Relaxed surfaces of SWSe (P-3m1)

Miller indices refer to the conventional cell with roughly a = 3.2 Å, c = 25.7 Å. A slab's termination, or an adsorbate's site, needn't be the most stable one. Unless it was free, the lattice is the bulk crystal's, which may come from another functional.

A (0001) slab (4 S, 4 Se and 4 W atoms), relaxed in r2SCAN+rVV10 with the first 6 atoms held:
12
Lattice="3.2352 0 0 -1.6176 2.8017 0 0 0 37.3256" pbc="T T F"
S 1.618 0.934 13.7
W 0 1.868 15.23
Se 1.618 0.934 16.927
S 0 1.868 20.091
W 0 0 21.62
Se 0 1.868 23.318
Se 0 1.868 7.37
W 1.618 0.934 9.068
S 0 1.868 10.597
Se 1.618 0.934 26.729
W 0 0 28.427
S 1.618 0.934 29.956

A (0001) slab (4 S, 4 Se and 4 W atoms), relaxed in r2SCAN+rVV10:
12
Lattice="3.2352 0 0 -1.6176 2.8017 0 0 0 37.0781" pbc="T T F"
Se 1.618 0.934 7.37
W 0 0 9.068
S 1.618 0.934 10.597
Se 0 1.868 13.76
W 1.618 0.934 15.458
S 0 1.868 16.987
S 1.618 0.934 20.091
W 0 1.868 21.62
Se 1.618 0.934 23.318
S 0 1.868 26.481
W 0 0 28.01
Se 0 1.868 29.708

A (0001) slab (8 S, 8 Se and 8 W atoms), relaxed in r2SCAN+rVV10 with the first 12 atoms held:
24
Lattice="3.2352 0 0 -1.6176 2.8017 0 0 0 62.8274" pbc="T T F"
S 1.618 0.934 20.091
W 0 1.868 21.62
Se 1.618 0.934 23.318
S 0 1.868 26.481
W 0 0 28.01
Se 0 1.868 29.708
Se 1.618 0.934 33.119
W 0 0 34.817
S 1.618 0.934 36.346
Se 0 1.868 39.51
W 1.618 0.934 41.207
S 0 1.868 42.737
Se 1.618 0.934 7.37
W 0 0 9.068
S 1.618 0.934 10.597
Se 0 1.868 13.76
W 1.618 0.934 15.458
S 0 1.868 16.987
S 1.618 0.934 45.84
W 0 1.868 47.369
Se 1.618 0.934 49.067
S 0 1.868 52.231
W 0 0 53.76
Se 0 1.868 55.457
